Relaxed structures from a DFT study of Al at the coincidence interface of Cu(111) with bcc Ta(110)

They can include metastable forms and reference structures, such as a clean host or a free molecule. Learned potentials proposed many of the starting structures, and made any amorphous part.

A periodic cell (AlCu97Ta40), relaxed in r2SCAN with the first 24 atoms held:
138
Lattice="7.5846 4.379 0 -2.5282 8.7579 0 0.9129 1.7468 23.9855" pbc="T T T"
Ta 0.338 3.872 20.048
Ta 3.619 4.77 20.002
Ta 6.896 5.652 20.015
Ta 4.634 7.392 20.05
Ta -0.975 8.268 20.037
Ta 0.043 10.903 19.997
Ta 3.338 11.817 20.033
Ta 1.357 6.507 20.109
Ta 2.33 9.189 20.098
Ta 5.619 10.016 20.083
Cu 1.108 2.26 22.237
Cu 2.27 4.449 22.222
Cu 5.094 4.63 22.236
Cu 1.385 11.192 22.22
Cu 3.554 6.615 22.31
Cu 6.22 6.824 22.319
Cu 0.084 9.008 22.298
Cu 5.026 13.202 22.303
Cu 4.904 8.844 22.408
Cu 3.815 10.988 22.425
Cu 6.289 11.154 22.401
Cu 7.389 9.021 22.455
Cu 1.112 6.769 22.619
Cu 2.482 8.844 22.604
Cu 2.816 2.086 0.336
Cu 0.259 2.04 0.41
Cu 4.072 4.244 0.399
Cu 6.597 4.233 0.39
Cu -0.963 8.667 0.374
Cu 2.814 10.809 0.414
Cu 1.53 4.206 0.499
Cu 5.319 6.415 0.503
Cu 1.539 8.646 0.505
Cu 4.083 8.596 0.512
Cu 5.359 10.835 0.454
Cu -1.021 4.238 0.592
Cu 2.812 6.378 0.553
Cu 0.254 6.457 0.602
Cu 1.57 1.338 2.462
Cu 2.833 3.511 2.494
Cu 5.358 3.512 2.478
Cu 6.621 5.694 2.498
Cu 1.549 10.094 2.507
Cu 4.068 10.074 2.521
Cu 5.354 12.281 2.485
Cu 0.283 3.496 2.552
Cu -1.013 5.697 2.605
Cu 1.53 5.682 2.587
Cu 4.078 5.68 2.553
Cu 0.265 7.908 2.572
Cu 2.788 7.877 2.563
Cu 5.313 7.868 2.591
Cu 0.313 0.592 4.543
Cu 1.575 2.784 4.56
Cu 4.099 2.782 4.56
Cu 0.264 4.956 4.634
Cu 2.813 4.964 4.599
Cu 5.362 4.966 4.557
Cu 1.522 7.143 4.638
Cu 4.047 7.144 4.625
Cu -0.997 7.151 4.637
Cu 6.606 7.151 4.591
Cu 2.802 9.328 4.601
Cu 5.309 9.327 4.647
Cu 0.288 9.353 4.595
Cu 4.09 11.523 4.558
Cu 2.837 2.049 6.633
Cu 0.317 2.056 6.595
Cu 1.548 4.243 6.646
Cu 4.095 4.243 6.608
Cu 6.636 4.216 6.582
Cu 5.334 6.433 6.628
Cu 2.829 10.766 6.623
Cu 0.266 6.408 6.722
Cu 2.787 6.414 6.704
Cu -0.972 8.601 6.678
Cu 1.542 8.585 6.689
Cu 4.048 8.582 6.734
Cu 6.59 8.608 6.691
Cu 5.324 10.77 6.713
Cu 2.816 3.546 8.646
Al 6.64 5.681 8.613
Cu 2.836 12.206 8.594
Cu 0.311 3.514 8.707
Cu 4.088 5.718 8.703
Cu 1.559 10.021 8.687
Cu -0.974 10.087 8.691
Cu -0.967 5.687 8.811
Cu 1.553 5.681 8.812
Cu 0.287 7.864 8.789
Cu 5.364 7.894 8.791
Cu 4.058 10.014 8.83
Cu 5.327 12.213 8.754
Cu 2.808 7.837 8.871
Cu 5.41 4.857 10.588
Cu 1.522 11.549 10.574
Cu 1.647 2.842 10.792
Cu 6.739 7.033 10.762
Cu 0.193 9.427 10.759
Cu 5.317 13.661 10.804
Cu 0.32 4.854 10.891
Cu 2.995 5.058 10.879
Cu -1.013 7.225 10.88
Cu 5.439 9.409 10.943
Cu 3.938 11.415 10.912
Cu 1.455 7.044 10.973
Cu 4.284 7.223 10.968
Cu 2.638 9.238 10.979
Ta 0.953 1.712 13.112
Ta 1.934 4.334 13.147
Ta 5.251 5.252 13.091
Ta 1.746 11.323 13.085
Ta -0.309 6.093 13.181
Ta 2.957 6.954 13.193
Ta 6.251 7.883 13.156
Ta 0.73 8.685 13.158
Ta 4.001 9.585 13.193
Ta 5.016 12.221 13.156
Ta 0.324 3.902 15.441
Ta 3.612 4.764 15.409
Ta 6.896 5.659 15.403
Ta -0.942 8.274 15.442
Ta 0.076 10.895 15.394
Ta 3.354 11.786 15.422
Ta 1.337 6.524 15.48
Ta 4.615 7.396 15.463
Ta 2.35 9.154 15.472
Ta 5.626 10.029 15.475
Ta 0.958 1.707 17.719
Ta 1.968 4.34 17.735
Ta 5.247 5.212 17.718
Ta 1.704 11.341 17.721
Ta 4.999 12.22 17.749
Ta -0.309 6.08 17.8
Ta 2.971 6.971 17.785
Ta 6.26 7.834 17.762
Ta 0.7 8.71 17.774
Ta 3.981 9.599 17.794

A periodic cell (AlCu97Ta40), relaxed in r2SCAN with the first 24 atoms held:
138
Lattice="7.5846 4.379 0 -2.5282 8.7579 0 0.9129 1.7468 23.9855" pbc="T T T"
Ta 0.338 3.872 20.048
Ta 3.619 4.77 20.002
Ta 6.896 5.652 20.015
Ta 4.634 7.392 20.05
Ta -0.975 8.268 20.037
Ta 0.043 10.903 19.997
Ta 3.338 11.817 20.033
Ta 1.357 6.507 20.109
Ta 2.33 9.189 20.098
Ta 5.619 10.016 20.083
Cu 1.108 2.26 22.237
Cu 2.27 4.449 22.222
Cu 5.094 4.63 22.236
Cu 1.385 11.192 22.22
Cu 3.554 6.615 22.31
Cu 6.22 6.824 22.319
Cu 0.084 9.008 22.298
Cu 5.026 13.202 22.303
Cu 4.904 8.844 22.408
Cu 3.815 10.988 22.425
Cu 6.289 11.154 22.401
Cu 7.389 9.021 22.455
Cu 1.112 6.769 22.619
Cu 2.482 8.844 22.604
Cu 2.82 2.087 0.335
Cu 0.262 2.042 0.412
Cu 4.076 4.246 0.402
Cu 6.601 4.236 0.393
Cu -0.959 8.67 0.374
Cu 2.819 10.812 0.415
Cu 1.534 4.208 0.499
Cu 5.323 6.418 0.506
Cu 1.545 8.648 0.505
Cu 4.089 8.6 0.511
Cu 5.364 10.839 0.453
Cu -1.017 4.239 0.593
Cu 2.817 6.381 0.552
Cu 0.259 6.459 0.6
Cu 1.576 1.341 2.464
Cu 2.838 3.512 2.495
Cu 5.364 3.518 2.483
Cu 6.627 5.7 2.509
Cu 1.557 10.098 2.505
Cu 4.077 10.083 2.523
Cu 5.362 12.287 2.489
Cu 0.29 3.5 2.554
Cu -1.003 5.704 2.602
Cu 1.539 5.685 2.584
Cu 4.085 5.685 2.555
Cu 0.275 7.911 2.567
Cu 2.799 7.882 2.561
Cu 5.321 7.875 2.592
Cu 0.321 0.599 4.555
Cu 1.579 2.784 4.565
Cu 4.106 2.784 4.559
Cu 0.276 4.964 4.631
Cu 2.822 4.963 4.596
Cu 5.369 4.972 4.568
Cu 1.539 7.148 4.631
Cu 4.062 7.149 4.63
Cu -0.983 7.159 4.634
Cu 6.614 7.161 4.6
Cu 2.816 9.336 4.597
Cu 5.324 9.34 4.645
Cu 0.299 9.355 4.588
Cu 4.101 11.536 4.566
Cu 2.842 2.048 6.628
Cu 0.318 2.062 6.607
Cu 1.557 4.243 6.641
Cu 4.106 4.241 6.609
Cu 6.647 4.234 6.6
Cu 5.358 6.434 6.642
Cu 2.842 10.783 6.624
Cu 0.281 6.417 6.714
Cu 2.806 6.411 6.696
Cu -0.962 8.612 6.676
Cu 1.556 8.596 6.68
Cu 4.072 8.595 6.727
Cu 6.605 8.619 6.695
Cu 5.34 10.788 6.715
Cu 2.828 3.549 8.639
Cu 6.663 5.691 8.614
Cu 2.859 12.229 8.6
Cu 1.554 1.338 8.685
Cu 0.32 3.509 8.701
Cu 4.123 5.707 8.695
Cu 1.567 10.05 8.69
Cu -0.959 5.697 8.809
Cu 1.557 5.67 8.806
Cu 0.284 7.878 8.787
Cu 5.394 7.888 8.793
Cu 4.079 10.031 8.834
Cu 5.333 12.238 8.75
Al 2.821 7.836 8.89
Cu 5.451 4.907 10.577
Cu 1.544 11.597 10.577
Cu 1.66 2.858 10.778
Cu 6.755 7.037 10.75
Cu 0.207 9.459 10.762
Cu 5.334 13.674 10.793
Cu 0.323 4.861 10.884
Cu 3.018 5.08 10.884
Cu -1.008 7.24 10.881
Cu 3.944 11.441 10.906
Cu 1.451 7.051 10.983
Cu 4.303 7.243 10.987
Cu 2.639 9.261 11.002
Cu 5.444 9.432 10.956
Ta 0.949 1.717 13.104
Ta 1.928 4.34 13.139
Ta 5.224 5.238 13.082
Ta 6.241 7.869 13.147
Ta 1.725 11.311 13.087
Ta -0.322 6.087 13.181
Ta 2.952 6.961 13.2
Ta 0.713 8.68 13.161
Ta 4.004 9.592 13.204
Ta 5.017 12.226 13.154
Ta 0.318 3.901 15.435
Ta 3.605 4.763 15.407
Ta 6.888 5.658 15.397
Ta -0.95 8.275 15.444
Ta 0.067 10.896 15.395
Ta 3.349 11.787 15.419
Ta 1.329 6.523 15.48
Ta 4.611 7.395 15.463
Ta 2.345 9.155 15.474
Ta 5.621 10.03 15.478
Ta 0.954 1.708 17.717
Ta 1.964 4.339 17.733
Ta 5.243 5.212 17.718
Ta 1.701 11.341 17.721
Ta 4.996 12.221 17.749
Ta -0.312 6.078 17.8
Ta 2.967 6.971 17.785
Ta 6.257 7.834 17.761
Ta 0.697 8.71 17.775
Ta 3.98 9.599 17.795

A periodic cell (AlCu97Ta40), relaxed in r2SCAN with the first 24 atoms held:
138
Lattice="7.5846 4.379 0 -2.5282 8.7579 0 0.9129 1.7468 23.9855" pbc="T T T"
Ta 0.338 3.872 20.048
Ta 3.619 4.77 20.002
Ta 6.896 5.652 20.015
Ta 4.634 7.392 20.05
Ta -0.975 8.268 20.037
Ta 0.043 10.903 19.997
Ta 3.338 11.817 20.033
Ta 1.357 6.507 20.109
Ta 2.33 9.189 20.098
Ta 5.619 10.016 20.083
Cu 1.108 2.26 22.237
Cu 2.27 4.449 22.222
Cu 5.094 4.63 22.236
Cu 1.385 11.192 22.22
Cu 3.554 6.615 22.31
Cu 6.22 6.824 22.319
Cu 0.084 9.008 22.298
Cu 5.026 13.202 22.303
Cu 4.904 8.844 22.408
Cu 3.815 10.988 22.425
Cu 6.289 11.154 22.401
Cu 7.389 9.021 22.455
Cu 1.112 6.769 22.619
Cu 2.482 8.844 22.604
Cu 2.812 2.097 0.336
Cu 0.255 2.052 0.414
Cu 6.594 4.245 0.392
Cu 4.068 4.255 0.401
Cu -0.966 8.679 0.374
Cu 2.81 10.821 0.415
Cu 1.527 4.218 0.501
Cu 5.316 6.427 0.506
Cu 4.081 8.609 0.512
Cu 1.538 8.657 0.503
Cu 5.356 10.849 0.452
Cu -1.025 4.249 0.591
Cu 2.81 6.391 0.555
Cu 0.251 6.469 0.599
Cu 1.562 1.359 2.467
Cu 2.823 3.53 2.498
Cu 5.349 3.534 2.481
Cu 6.614 5.715 2.509
Cu 1.542 10.114 2.506
Cu 4.061 10.1 2.519
Cu 5.347 12.304 2.489
Cu 0.276 3.518 2.556
Cu -1.02 5.721 2.598
Cu 1.524 5.705 2.585
Cu 4.072 5.7 2.556
Cu 0.26 7.931 2.567
Cu 2.784 7.9 2.563
Cu 5.307 7.891 2.591
Cu 0.301 0.622 4.556
Cu 1.558 2.81 4.568
Cu 4.084 2.808 4.56
Cu 0.252 4.992 4.628
Cu 2.8 4.99 4.596
Cu 5.35 4.993 4.568
Cu -1.005 7.185 4.631
Cu 1.517 7.176 4.634
Cu 4.043 7.171 4.626
Cu 6.593 7.182 4.598
Cu 0.279 9.381 4.597
Cu 2.795 9.362 4.599
Cu 5.299 9.363 4.64
Cu 4.078 11.558 4.563
Cu 0.294 2.091 6.61
Cu 2.814 2.083 6.638
Cu 1.527 4.282 6.637
Cu 4.075 4.275 6.609
Cu 6.621 4.263 6.6
Cu 5.329 6.461 6.637
Cu 2.81 10.812 6.629
Cu 2.776 6.449 6.69
Cu 0.255 6.453 6.716
Cu -0.988 8.642 6.683
Cu 1.529 8.627 6.691
Cu 4.039 8.617 6.725
Cu 6.577 8.647 6.685
Cu 5.315 10.818 6.708
Cu 2.789 3.591 8.642
Cu 6.627 5.727 8.61
Cu 2.812 12.275 8.606
Cu 1.516 1.369 8.698
Cu 0.291 3.551 8.69
Cu 4.072 5.767 8.678
Cu 1.519 10.084 8.709
Cu -0.975 5.735 8.813
Cu 1.535 5.724 8.79
Cu 0.263 7.918 8.792
Cu 5.36 7.918 8.778
Cu 5.305 12.276 8.766
Cu 2.779 7.875 8.865
Al 4.04 10.056 8.867
Cu 4.01 2.892 10.603
Cu 5.381 4.975 10.555
Cu 6.718 7.093 10.727
Cu 1.606 2.88 10.776
Cu 0.165 9.492 10.782
Cu 5.261 13.712 10.815
Cu 0.32 4.907 10.87
Cu 2.959 5.132 10.855
Cu -1.025 7.293 10.9
Cu 3.884 11.503 10.948
Cu 1.439 7.107 10.958
Cu 4.267 7.294 10.962
Cu 2.61 9.299 10.998
Cu 5.443 9.484 10.976
Ta 0.961 1.703 13.112
Ta 1.949 4.323 13.133
Ta 5.252 5.218 13.072
Ta 6.247 7.86 13.143
Ta 1.747 11.297 13.101
Ta -0.306 6.078 13.178
Ta 2.954 6.946 13.184
Ta 0.721 8.674 13.166
Ta 4.004 9.574 13.208
Ta 5.036 12.21 13.175
Ta 0.327 3.893 15.433
Ta 3.616 4.755 15.401
Ta 6.894 5.65 15.398
Ta -0.94 8.266 15.449
Ta 0.075 10.888 15.399
Ta 3.36 11.776 15.43
Ta 1.34 6.513 15.475
Ta 4.616 7.385 15.456
Ta 2.352 9.143 15.476
Ta 5.631 10.016 15.48
Ta 0.957 1.706 17.719
Ta 1.969 4.336 17.733
Ta 5.246 5.209 17.716
Ta 1.704 11.337 17.725
Ta -0.307 6.074 17.8
Ta 2.972 6.967 17.781
Ta 6.26 7.831 17.759
Ta 0.701 8.706 17.776
Ta 3.984 9.595 17.798
Ta 5.001 12.217 17.752

A periodic cell (AlCu97Ta40), relaxed in r2SCAN with the first 24 atoms held:
138
Lattice="7.5846 4.379 0 -2.5282 8.7579 0 0.9129 1.7468 23.9855" pbc="T T T"
Ta 0.338 3.872 20.048
Ta 3.619 4.77 20.002
Ta 6.896 5.652 20.015
Ta 4.634 7.392 20.05
Ta -0.975 8.268 20.037
Ta 0.043 10.903 19.997
Ta 3.338 11.817 20.033
Ta 1.357 6.507 20.109
Ta 2.33 9.189 20.098
Ta 5.619 10.016 20.083
Cu 1.108 2.26 22.237
Cu 2.27 4.449 22.222
Cu 5.094 4.63 22.236
Cu 1.385 11.192 22.22
Cu 3.554 6.615 22.31
Cu 6.22 6.824 22.319
Cu 0.084 9.008 22.298
Cu 5.026 13.202 22.303
Cu 4.904 8.844 22.408
Cu 3.815 10.988 22.425
Cu 6.289 11.154 22.401
Cu 7.389 9.021 22.455
Cu 1.112 6.769 22.619
Cu 2.482 8.844 22.604
Cu 2.824 2.083 0.336
Cu 0.266 2.037 0.411
Cu 4.08 4.241 0.402
Cu 6.604 4.231 0.392
Cu -0.955 8.664 0.373
Cu 2.823 10.808 0.416
Cu 1.538 4.202 0.497
Cu 5.327 6.413 0.507
Cu 1.55 8.643 0.506
Cu 4.093 8.595 0.512
Cu 5.368 10.833 0.453
Cu -1.013 4.234 0.592
Cu 2.821 6.376 0.551
Cu 0.262 6.454 0.601
Cu 1.585 1.331 2.463
Cu 2.844 3.504 2.494
Cu 5.371 3.51 2.483
Cu 6.635 5.69 2.507
Cu 1.565 10.089 2.507
Cu 4.084 10.074 2.523
Cu 5.368 12.277 2.486
Cu 0.297 3.489 2.553
Cu -0.997 5.692 2.601
Cu 1.546 5.676 2.581
Cu 4.092 5.677 2.556
Cu 0.283 7.902 2.567
Cu 2.807 7.872 2.565
Cu 5.33 7.865 2.594
Cu 0.332 0.584 4.551
Cu 1.59 2.769 4.561
Cu 4.116 2.774 4.559
Cu 0.286 4.949 4.627
Cu 2.831 4.954 4.596
Cu 5.38 4.963 4.568
Cu -0.975 7.145 4.626
Cu 1.55 7.133 4.631
Cu 4.076 7.138 4.635
Cu 6.626 7.145 4.602
Cu 0.312 9.34 4.59
Cu 2.828 9.324 4.601
Cu 5.333 9.325 4.649
Cu 4.109 11.524 4.564
Cu 0.334 2.04 6.608
Cu 2.859 2.029 6.625
Cu 1.571 4.223 6.641
Cu 4.123 4.23 6.609
Cu 6.66 4.22 6.596
Cu 2.855 10.764 6.624
Cu 0.29 6.401 6.706
Cu 2.826 6.402 6.702
Cu 5.372 6.421 6.652
Cu -0.947 8.591 6.67
Cu 1.576 8.575 6.682
Cu 4.082 8.576 6.739
Cu 6.614 8.598 6.694
Cu 5.351 10.771 6.709
Cu 2.858 3.513 8.639
Cu 6.677 5.669 8.62
Cu 2.88 12.21 8.594
Cu 0.325 3.478 8.71
Cu 4.146 5.695 8.716
Cu 1.593 10.014 8.68
Cu -0.953 10.075 8.679
Cu 5.353 12.22 8.739
Cu -0.954 5.675 8.81
Al 1.583 5.654 8.831
Cu 0.312 7.862 8.78
Cu 5.398 7.867 8.797
Cu 4.088 10.005 8.822
Cu 2.848 7.827 8.881
Cu 5.482 4.858 10.593
Cu 1.585 11.549 10.565
Cu 0.235 9.428 10.74
Cu 1.695 2.835 10.791
Cu 6.761 7.005 10.766
Cu 5.368 13.661 10.782
Cu 0.323 4.824 10.914
Cu 3.053 5.044 10.915
Cu -0.996 7.217 10.875
Cu 5.446 9.397 10.942
Cu 3.988 11.407 10.887
Cu 1.466 7.032 10.991
Cu 4.307 7.213 10.979
Cu 2.662 9.229 10.982
Ta 0.936 1.736 13.103
Ta 5.221 5.262 13.088
Ta 1.715 11.34 13.081
Ta 5.007 12.247 13.146
Ta 1.922 4.355 13.158
Ta -0.324 6.107 13.185
Ta 2.952 6.979 13.203
Ta 6.237 7.889 13.153
Ta 0.712 8.702 13.155
Ta 3.997 9.609 13.193
Ta 0.312 3.914 15.442
Ta 3.603 4.777 15.414
Ta 6.885 5.671 15.399
Ta -0.953 8.286 15.44
Ta 0.063 10.908 15.392
Ta 3.345 11.8 15.416
Ta 1.327 6.539 15.483
Ta 4.606 7.412 15.464
Ta 2.341 9.169 15.47
Ta 5.616 10.044 15.475
Ta 0.952 1.714 17.718
Ta 1.963 4.346 17.736
Ta 5.242 5.218 17.72
Ta 1.7 11.347 17.72
Ta 4.995 12.228 17.747
Ta -0.315 6.085 17.8
Ta 2.966 6.978 17.787
Ta 6.255 7.84 17.763
Ta 0.695 8.717 17.772
Ta 3.977 9.607 17.793

A periodic cell (AlCu97Ta40), relaxed in r2SCAN with the first 24 atoms held:
138
Lattice="7.5846 4.379 0 -2.5282 8.7579 0 0.9129 1.7468 23.9855" pbc="T T T"
Ta 0.338 3.872 20.048
Ta 3.619 4.77 20.002
Ta 6.896 5.652 20.015
Ta 4.634 7.392 20.05
Ta -0.975 8.268 20.037
Ta 0.043 10.903 19.997
Ta 3.338 11.817 20.033
Ta 1.357 6.507 20.109
Ta 2.33 9.189 20.098
Ta 5.619 10.016 20.083
Cu 1.108 2.26 22.237
Cu 2.27 4.449 22.222
Cu 5.094 4.63 22.236
Cu 1.385 11.192 22.22
Cu 3.554 6.615 22.31
Cu 6.22 6.824 22.319
Cu 0.084 9.008 22.298
Cu 5.026 13.202 22.303
Cu 4.904 8.844 22.408
Cu 3.815 10.988 22.425
Cu 6.289 11.154 22.401
Cu 7.389 9.021 22.455
Cu 1.112 6.769 22.619
Cu 2.482 8.844 22.604
Cu 2.821 2.114 0.333
Cu 0.264 2.068 0.412
Cu 4.076 4.271 0.401
Cu 6.602 4.26 0.391
Cu -0.957 8.696 0.369
Cu 2.82 10.836 0.415
Cu 5.365 10.864 0.45
Cu 1.536 4.236 0.503
Cu 5.323 6.442 0.506
Cu 4.089 8.625 0.513
Cu 1.546 8.672 0.502
Cu -1.017 4.263 0.592
Cu 2.819 6.41 0.557
Cu 0.258 6.484 0.597
Cu 1.58 1.388 2.461
Cu 2.842 3.561 2.498
Cu 5.366 3.563 2.482
Cu 6.629 5.744 2.505
Cu 1.559 10.145 2.505
Cu 4.078 10.129 2.522
Cu 5.364 12.333 2.482
Cu 0.293 3.545 2.554
Cu -1.003 5.748 2.596
Cu 1.54 5.735 2.585
Cu 4.089 5.732 2.558
Cu 2.8 7.932 2.565
Cu 5.324 7.921 2.591
Cu 0.276 7.959 2.562
Cu 0.326 0.662 4.546
Cu 1.587 2.85 4.563
Cu 4.111 2.851 4.565
Cu 0.277 5.03 4.625
Cu 2.826 5.035 4.595
Cu 5.374 5.037 4.569
Cu -0.981 7.224 4.621
Cu 1.539 7.22 4.632
Cu 4.067 7.218 4.626
Cu 6.619 7.221 4.595
Cu 0.304 9.423 4.589
Cu 2.819 9.407 4.605
Cu 5.326 9.403 4.641
Cu 4.104 11.601 4.562
Cu 0.33 2.142 6.598
Cu 2.85 2.135 6.637
Cu 1.565 4.334 6.633
Cu 4.107 4.333 6.613
Cu 6.652 4.316 6.596
Cu 5.356 6.522 6.636
Cu 2.85 10.873 6.638
Cu 0.283 6.507 6.706
Cu 2.809 6.513 6.687
Cu -0.956 8.695 6.665
Cu 1.566 8.691 6.691
Cu 4.074 8.684 6.729
Cu 6.607 8.698 6.683
Cu 5.345 10.87 6.703
Cu 2.83 3.648 8.648
Cu 5.386 3.589 8.611
Cu 6.664 5.801 8.593
Cu 1.56 1.431 8.69
Cu 0.332 3.617 8.674
Cu 4.104 5.832 8.682
Cu 1.584 10.171 8.709
Cu 5.338 12.335 8.737
Cu -0.949 5.79 8.793
Cu 1.579 5.792 8.772
Cu 0.316 8 8.768
Cu 2.835 7.958 8.849
Cu 5.382 7.994 8.779
Cu 4.084 10.129 8.835
Cu 4.068 3.001 10.616
Cu 5.433 5.077 10.553
Cu 6.759 7.18 10.701
Cu 1.634 2.938 10.771
Cu 0.238 9.595 10.782
Cu 5.298 13.773 10.791
Cu 0.369 4.981 10.857
Cu 2.984 5.189 10.862
Cu 1.512 7.188 10.925
Al -0.958 7.352 10.85
Cu 3.928 11.56 10.91
Cu 4.282 7.35 10.969
Cu 2.664 9.378 10.961
Cu 5.47 9.528 10.974
Ta 0.971 1.691 13.105
Ta 1.971 4.293 13.13
Ta 5.206 5.17 13.072
Ta 6.22 7.803 13.135
Ta 1.718 11.248 13.099
Ta -0.32 6.019 13.211
Ta 2.957 6.921 13.19
Ta 0.689 8.625 13.152
Ta 4.004 9.546 13.202
Ta 5.038 12.186 13.178
Ta 0.323 3.867 15.427
Ta 3.612 4.729 15.409
Ta 6.887 5.626 15.389
Ta 0.07 10.863 15.403
Ta 3.355 11.751 15.425
Ta 1.335 6.49 15.481
Ta 4.61 7.359 15.457
Ta -0.949 8.244 15.456
Ta 2.344 9.119 15.469
Ta 5.621 9.99 15.485
Ta 0.953 1.696 17.718
Ta 1.967 4.327 17.735
Ta 5.244 5.197 17.718
Ta 1.703 11.326 17.726
Ta -0.311 6.064 17.802
Ta 2.969 6.958 17.784
Ta 6.257 7.819 17.759
Ta 0.696 8.696 17.776
Ta 3.98 9.584 17.797
Ta 4.997 12.208 17.753

A slab (AlCu97Ta40), relaxed in r2SCAN with the first 24 atoms held:
138
Lattice="7.5846 4.379 0 -2.5282 8.7579 0 0 0 34.55" pbc="T T F"
Ta 2.571 2.145 13.294
Ta 0.338 3.872 13.345
Ta 3.619 4.77 13.299
Ta 6.896 5.652 13.312
Ta 4.634 7.392 13.348
Ta -0.975 8.268 13.334
Ta 3.338 11.817 13.331
Ta 1.357 6.507 13.406
Ta 2.33 9.189 13.396
Ta 5.619 10.016 13.38
Cu 1.108 2.26 15.534
Cu 3.913 2.434 15.518
Cu 2.27 4.449 15.52
Cu 5.094 4.63 15.534
Cu 7.554 4.444 15.601
Cu 3.554 6.615 15.607
Cu 6.22 6.824 15.617
Cu 0.084 9.008 15.596
Cu -1.296 6.775 15.698
Cu 4.904 8.844 15.705
Cu 3.815 10.988 15.722
Cu -0.196 4.642 15.753
Cu 1.112 6.769 15.916
Cu 2.482 8.844 15.901
Ta 0.951 1.71 6.492
Ta 4.236 2.574 6.497
Ta 1.959 4.34 6.497
Ta 5.246 5.204 6.494
Ta -0.319 6.084 6.508
Ta 2.972 6.964 6.508
Ta 6.254 7.836 6.501
Ta 0.695 8.707 6.506
Ta 3.989 9.587 6.51
Ta 5 12.215 6.5
Ta 2.593 2.143 8.71
Ta 0.313 3.899 8.724
Ta 3.602 4.773 8.711
Ta 6.891 5.648 8.71
Ta 1.326 6.524 8.743
Ta 4.612 7.401 8.732
Ta -0.944 8.271 8.73
Ta 2.342 9.148 8.741
Ta 5.627 10.025 8.743
Ta 3.355 11.774 8.72
Ta 0.956 1.706 11.029
Ta 4.232 2.578 11.036
Ta 1.962 4.342 11.039
Ta 5.241 5.212 11.032
Ta -0.312 6.075 11.094
Ta 2.967 6.973 11.076
Ta 6.252 7.835 11.063
Ta 0.702 8.704 11.075
Ta 3.982 9.597 11.085
Ta 5.002 12.216 11.053
Cu 3.725 3.843 17.625
Cu -0.076 1.614 17.684
Cu 2.476 1.669 17.661
Cu 1.169 3.798 17.704
Cu 6.255 3.812 17.702
Cu 4.981 6 17.691
Cu -1.31 8.219 17.737
Cu 2.443 5.964 17.789
Cu 3.728 8.139 17.84
Cu 6.231 8.172 17.793
Cu 2.456 10.406 17.787
Cu 5 10.359 17.796
Cu -0.106 5.995 17.875
Cu 1.171 8.217 17.881
Cu 1.205 0.914 19.781
Cu -0.061 3.079 19.809
Cu 2.471 3.102 19.765
Cu 4.986 3.106 19.794
Cu 1.192 5.258 19.85
Cu 3.735 5.271 19.797
Cu 6.261 5.279 19.781
Cu 3.708 9.65 19.846
Cu 1.181 9.679 19.845
Cu 4.983 11.851 19.806
Cu -1.354 5.257 19.875
Cu 2.447 7.448 19.872
Cu 4.988 7.443 19.85
Cu -0.092 7.467 19.877
Cu 1.203 2.369 21.866
Cu 3.721 2.376 21.877
Cu -0.075 4.545 21.905
Cu 2.464 4.551 21.881
Cu 4.993 4.556 21.87
Cu 7.519 4.557 21.867
Cu -1.352 6.738 21.908
Cu 1.182 6.734 21.917
Cu 3.718 6.73 21.902
Cu 6.256 6.736 21.885
Cu -0.08 8.938 21.898
Cu 2.444 8.929 21.905
Cu 4.97 8.921 21.909
Cu 3.715 11.125 21.88
Cu -0.068 1.631 23.945
Cu 3.724 3.824 23.95
Cu 6.25 3.822 23.945
Cu 2.455 1.636 23.952
Cu 1.194 3.821 23.952
Cu -0.079 6.008 23.968
Cu 2.454 6.005 23.963
Cu 4.987 6.004 23.952
Cu -1.34 8.2 23.959
Cu 1.184 8.2 23.968
Cu 3.711 8.192 23.959
Cu 6.245 8.194 23.956
Cu 2.45 10.392 23.951
Cu 4.974 10.387 23.956
Cu 1.189 0.901 26.013
Cu -0.074 3.088 26.012
Cu 2.454 3.093 26.011
Cu 4.983 3.087 26.011
Cu -1.348 5.275 26.017
Cu 1.185 5.279 26.023
Cu 3.719 5.281 26.017
Cu 6.246 5.279 26.012
Cu -0.079 7.467 26.026
Cu 2.45 7.467 26.021
Cu 4.979 7.471 26.012
Cu 1.189 9.66 26.018
Cu 3.717 9.655 26.012
Cu 4.98 11.847 26.014
Cu 1.191 2.36 28.054
Cu 3.714 2.365 28.054
Cu -0.074 4.547 28.075
Cu 2.453 4.549 28.056
Cu 4.981 4.55 28.052
Cu 7.509 4.554 28.054
Cu -1.341 6.744 28.075
Cu 1.185 6.738 28.064
Cu 3.712 6.735 28.074
Cu 6.246 6.737 28.069
Cu -0.079 8.931 28.059
Cu 2.442 8.93 28.074
Cu 3.711 11.125 28.069
Al 4.974 8.93 28.208
